Relaxed structures: Zr3SeS

In Zr3SeS, every Zr atom was replaced by Ti, Sn or Hf. Each began in the structure of Zr3SeS, and the atoms and the lattice relaxed within its symmetry.

Zr3SeS (Cmcm), relaxed in r2SCAN (our DFT code):
{"group": "Cmcm", "cell": {"a": 5.072, "b": 16.302, "c": 5.079}, "sites": [["S", "4c", 0, 0.4138, 0.75], ["Se", "4c", 0, 0.0732, 0.75], ["Zr", "4c", 0, 0.1331, 0.25], ["Zr", "4c", 0, 0.2493, 0.75], ["Zr", "4c", 0, 0.3667, 0.25]]}

Zr3SeS (Cmcm), relaxed in PBEsol (our DFT code):
{"group": "Cmcm", "cell": {"a": 5.04, "b": 15.559, "c": 5.043}, "sites": [["S", "4c", 0, 0.4199, 0.75], ["Se", "4c", 0, 0.0679, 0.75], ["Zr", "4c", 0, 0.1288, 0.25], ["Zr", "4c", 0, 0.2495, 0.75], ["Zr", "4c", 0, 0.3724, 0.25]]}

Zr3SeS (Cmcm), relaxed in HSE06 (our DFT code):
{"group": "Cmcm", "cell": {"a": 5.036, "b": 16.34, "c": 5.042}, "sites": [["S", "4c", 0, 0.4134, 0.75], ["Se", "4c", 0, 0.0729, 0.75], ["Zr", "4c", 0, 0.1332, 0.25], ["Zr", "4c", 0, 0.2493, 0.75], ["Zr", "4c", 0, 0.3666, 0.25]]}

Zr3SeS (Cmcm), relaxed in B3PW91 (VASP):
{"group": "Cmcm", "cell": {"a": 5.039, "b": 17.14, "c": 5.042}, "sites": [["S", "4c", 0, 0.405, 0.75], ["Se", "4c", 0, 0.0811, 0.75], ["Zr", "4c", 0, 0.1404, 0.25], ["Zr", "4c", 0, 0.2488, 0.75], ["Zr", "4c", 0, 0.3594, 0.25]]}

Ti3SeS (Cmcm), relaxed in PBEsol (our DFT code):
{"group": "Cmcm", "cell": {"a": 4.641, "b": 15.965, "c": 4.647}, "sites": [["S", "4c", 0, 0.0973, 0.75], ["Se", "4c", 0, 0.419, 0.75], ["Ti", "4c", 0, 0.1474, 0.25], ["Ti", "4c", 0, 0.2517, 0.75], ["Ti", "4c", 0, 0.3524, 0.25]]}

Ti3SeS (Cmcm), relaxed in HSE06 (our DFT code):
{"group": "Cmcm", "cell": {"a": 4.658, "b": 17.575, "c": 4.659}, "sites": [["S", "4c", 0, 0.1111, 0.75], ["Se", "4c", 0, 0.4048, 0.75], ["Ti", "4c", 0, 0.1569, 0.25], ["Ti", "4c", 0, 0.2518, 0.75], ["Ti", "4c", 0, 0.3431, 0.25]]}

Sn3SeS (Cmcm), unstable to distortion according to a learned potential, relaxed in PBEsol (our DFT code):
{"group": "Cmcm", "cell": {"a": 5.641, "b": 15.917, "c": 5.619}, "sites": [["S", "4c", 0, 0.0709, 0.75], ["Se", "4c", 0, 0.4329, 0.75], ["Sn", "4c", 0, 0.1028, 0.25], ["Sn", "4c", 0, 0.2482, 0.75], ["Sn", "4c", 0, 0.3824, 0.25]]}

Sn3SeS (Cmcm), unstable to distortion according to a learned potential, relaxed in HSE06 (our DFT code):
{"group": "Cmcm", "cell": {"a": 5.731, "b": 16.156, "c": 5.708}, "sites": [["S", "4c", 0, 0.0705, 0.75], ["Se", "4c", 0, 0.4289, 0.75], ["Sn", "4c", 0, 0.0969, 0.25], ["Sn", "4c", 0, 0.2484, 0.75], ["Sn", "4c", 0, 0.3854, 0.25]]}

Hf3SeS (Cmcm), relaxed in PBEsol (our DFT code):
{"group": "Cmcm", "cell": {"a": 4.927, "b": 15.959, "c": 4.934}, "sites": [["Hf", "4c", 0, 0.1348, 0.25], ["Hf", "4c", 0, 0.2494, 0.75], ["Hf", "4c", 0, 0.3651, 0.25], ["S", "4c", 0, 0.4164, 0.75], ["Se", "4c", 0, 0.0691, 0.75]]}

Hf3SeS (Cmcm), relaxed in r2SCAN+rVV10 (our DFT code):
{"group": "Cmcm", "cell": {"a": 4.946, "b": 16.323, "c": 4.952}, "sites": [["Hf", "4c", 0, 0.1373, 0.25], ["Hf", "4c", 0, 0.2494, 0.75], ["Hf", "4c", 0, 0.3626, 0.25], ["S", "4c", 0, 0.414, 0.75], ["Se", "4c", 0, 0.0725, 0.75]]}

Hf3SeS (Cmcm), relaxed in HSE06 (our DFT code):
{"group": "Cmcm", "cell": {"a": 4.942, "b": 17.042, "c": 4.947}, "sites": [["Hf", "4c", 0, 0.1412, 0.25], ["Hf", "4c", 0, 0.2494, 0.75], ["Hf", "4c", 0, 0.3586, 0.25], ["S", "4c", 0, 0.4079, 0.75], ["Se", "4c", 0, 0.0771, 0.75]]}

Hf3SeS (Cmcm), relaxed in B3PW91 (VASP):
{"group": "Cmcm", "cell": {"a": 4.926, "b": 18.089, "c": 4.927}, "sites": [["Hf", "4c", 0, 0.1491, 0.25], ["Hf", "4c", 0, 0.249, 0.75], ["Hf", "4c", 0, 0.3509, 0.25], ["S", "4c", 0, 0.3972, 0.75], ["Se", "4c", 0, 0.0878, 0.75]]}

Ti3SeS (Cmcm), held on the lattice of Zr3SeS, relaxed in r2SCAN (our DFT code):
{"group": "Cmcm", "cell": {"a": 5.07, "b": 16.282, "c": 5.076}, "sites": [["S", "4c", 0, 0.1031, 0.75], ["Se", "4c", 0, 0.4089, 0.75], ["Ti", "4c", 0, 0.1503, 0.25], ["Ti", "4c", 0, 0.2509, 0.75], ["Ti", "4c", 0, 0.3499, 0.25]]}

Ti3SeS (Cmcm), held on the lattice of Zr3SeS, relaxed in PBEsol (our DFT code):
{"group": "Cmcm", "cell": {"a": 5.036, "b": 15.581, "c": 5.039}, "sites": [["S", "4c", 0, 0.0974, 0.75], ["Se", "4c", 0, 0.4154, 0.75], ["Ti", "4c", 0, 0.1463, 0.25], ["Ti", "4c", 0, 0.2511, 0.75], ["Ti", "4c", 0, 0.3541, 0.25]]}

Ti3SeS (Cmcm), held on the lattice of Zr3SeS, relaxed in HSE06 (our DFT code):
{"group": "Cmcm", "cell": {"a": 5.037, "b": 16.292, "c": 5.042}, "sites": [["S", "4c", 0, 0.3965, 0.75], ["Se", "4c", 0, 0.0918, 0.75], ["Ti", "4c", 0, 0.151, 0.25], ["Ti", "4c", 0, 0.2492, 0.75], ["Ti", "4c", 0, 0.349, 0.25]]}
